Relaxed surfaces of RbSc3Ti2N6 (P-3m1)

Miller indices refer to the conventional cell with roughly a = 3.1 Å, c = 16.8 Å. A slab's termination, or an adsorbate's site, needn't be the most stable one. Unless it was free, the lattice is the bulk crystal's, which may come from another functional.

A (0001) slab (12 N, 2 Rb, 6 Sc and 4 Ti atoms), relaxed in r2SCAN:
24
Lattice="3.1284 0 0 0 5.4186 0 0 0 32.708" pbc="T T F"
Rb 0 0.036 8.173
N 1.564 4.529 10.244
N 0 1.788 10.269
Ti 0 3.586 11.088
Ti 1.564 0.918 11.154
N 0 0.005 12.477
N 1.564 2.705 12.453
Sc 0 1.807 13.738
Sc 1.564 4.515 13.722
N 1.564 0.905 15.051
N 0 3.611 15.05
Sc 1.564 2.711 16.355
Sc 0 5.417 16.353
N 0 1.804 17.657
N 1.564 4.517 17.658
Sc 1.564 0.902 18.97
Sc 0 3.613 18.986
N 1.564 2.704 20.231
N 0 0.004 20.255
Ti 0 1.791 21.554
Ti 1.564 4.542 21.62
N 1.564 0.921 22.439
N 0 3.599 22.464
Rb 1.564 2.674 24.535

A (01-13) slab (60 N, 10 Rb, 30 Sc and 20 Ti atoms), relaxed in r2SCAN with the first 42 atoms held:
120
Lattice="6.2568 0 0 -1.5642 18.6701 0 0 0 28.0954" pbc="T T F"
Ti 1.564 14.751 11.851
Ti 4.693 14.751 11.851
N 0 16.341 12.086
N 3.128 16.341 12.086
Sc 1.564 17.886 12.342
Sc 4.693 17.886 12.342
N 1.564 0.79 12.584
N 4.693 0.79 12.584
Sc 0 2.359 12.828
Sc 3.128 2.359 12.828
N 1.564 3.928 13.073
N 4.693 3.928 13.073
Sc 0 5.502 13.314
Sc 3.128 5.502 13.314
N 1.564 7.047 13.571
N 4.693 7.047 13.571
Ti 0 8.637 13.805
Ti 3.128 8.637 13.805
N 1.564 14.736 13.865
N 4.693 14.736 13.865
Rb 0 12.284 14.048
Rb 3.128 12.284 14.048
N 1.564 9.831 14.231
N 4.693 9.831 14.231
Ti 0 15.931 14.29
Ti 3.128 15.931 14.29
N 1.564 17.52 14.525
N 4.693 17.52 14.525
Sc 1.564 0.395 14.781
Sc 4.693 0.395 14.781
N 0 1.969 15.023
N 3.128 1.969 15.023
Sc 1.564 3.538 15.267
Sc 4.693 3.538 15.267
N 0 5.108 15.512
N 3.128 5.108 15.512
Sc 1.564 6.682 15.753
Sc 4.693 6.682 15.753
N 0 8.226 16.01
N 3.128 8.226 16.01
Ti 1.564 9.816 16.244
Ti 4.693 9.816 16.244
Rb 0.002 11.667 6.928
Sc 0 0.48 7.856
N 1.448 1.783 8.166
N 4.81 1.784 8.164
Sc 3.128 3.111 8.416
Sc 0.001 3.327 8.492
Rb 3.131 9.743 8.532
N 1.596 4.789 8.792
N 4.663 4.79 8.796
N 1.55 12.642 8.93
N 4.705 12.641 8.929
Ti 3.129 6.189 9.261
Ti -0.003 6.307 9.27
N 1.574 7.477 9.428
N 4.683 7.476 9.425
Ti 3.128 13.616 9.486
Ti -0.004 13.656 9.544
N 1.558 15.259 9.728
N 4.699 15.262 9.747
N 4.692 18.326 9.832
Sc 0.027 16.663 9.965
Sc 3.102 16.65 9.962
N 1.565 18.253 10.221
Sc 1.609 1.127 10.271
Sc 4.648 1.124 10.272
N 3.129 2.733 10.571
N 0 2.792 10.643
Sc 1.563 4.244 10.91
Sc 4.694 4.243 10.908
N 0 5.889 11.138
N 3.128 5.856 11.142
Rb 1.543 11.023 11.282
Rb 4.715 11.022 11.283
Ti 1.563 7.553 11.403
Ti 4.693 7.551 11.414
N 0.003 13.546 11.475
N 3.124 13.548 11.451
N 0 8.655 11.824
N 3.128 8.667 11.802
N 0 15.913 16.271
N 3.129 15.9 16.293
N -0.003 11.021 16.621
N 3.133 11.02 16.644
Ti 1.563 17.017 16.682
Ti 4.694 17.015 16.692
Rb 1.542 13.546 16.813
Rb 4.714 13.545 16.813
N 1.564 0.009 16.957
N 4.693 0.041 16.954
Sc 0.001 1.653 17.185
Sc 3.127 1.654 17.188
N 1.564 3.105 17.452
N 4.692 3.164 17.524
Sc -0.045 4.771 17.825
Sc 3.173 4.773 17.824
N 4.692 6.314 17.874
Sc -0.027 7.905 18.131
Sc 3.154 7.917 18.134
N 1.565 6.241 18.263
N 1.558 9.305 18.348
N 4.699 9.309 18.367
Ti 0.004 10.911 18.552
Ti 3.129 10.951 18.61
N 1.574 17.092 18.67
N 4.683 17.09 18.668
Ti 0.003 18.261 18.825
Ti 3.128 18.379 18.834
N 1.551 11.926 19.166
N 4.707 11.925 19.165
N -0.032 1.108 19.304
N 3.158 1.107 19.299
Sc 1.563 2.57 19.603
Rb 3.126 14.824 19.564
Sc 4.693 2.787 19.679
N 0.117 4.115 19.929
N 3.011 4.114 19.932
Sc 1.564 5.417 20.239
Rb -0.002 12.901 21.168

A (01-12) slab (24 N, 4 Rb, 12 Sc and 8 Ti atoms), relaxed in r2SCAN:
48
Lattice="3.1284 0 0 0 17.6599 0 0 0 28.4778" pbc="T T F"
N 1.564 10.795 7.992
Ti 0 11.667 8.563
N 1.564 13.269 9.151
Rb 1.564 8.743 9.55
Sc 0 14.644 9.499
N 1.564 16.211 9.939
Sc 0 0.013 10.354
N 0 11.254 10.531
N 1.564 1.549 10.839
Ti 1.564 12.38 10.987
Sc 0 3.048 11.329
N 0 13.982 11.592
N 1.564 4.523 11.859
Sc 1.564 15.465 11.98
N 0 17.011 12.456
Ti 0 5.948 12.565
N 1.564 7.136 12.803
Rb 0 9.579 12.799
Sc 1.564 0.853 12.9
N 1.564 12.102 13.111
N 0 2.348 13.405
Ti 0 13.168 13.544
Sc 1.564 3.788 13.933
N 1.564 14.824 14.117
N 0 5.33 14.36
Sc 0 16.366 14.544
Ti 1.564 6.986 14.934
N 1.564 0.145 15.073
N 0 8.051 15.367
Sc 0 1.641 15.578
Rb 1.564 10.575 15.678
N 0 13.018 15.674
Ti 1.564 14.206 15.913
N 1.564 3.143 16.022
Sc 0 4.688 16.498
N 0 15.631 16.619
N 1.564 6.172 16.885
Sc 1.564 17.106 17.149
Ti 0 7.773 17.49
N 0 0.945 17.639
N 1.564 8.9 17.947
Sc 1.564 2.481 18.124
N 0 3.943 18.538
Rb 0 11.411 18.928
Sc 1.564 5.51 18.979
N 0 6.885 19.327
Ti 1.564 8.487 19.915
N 0 9.359 20.485
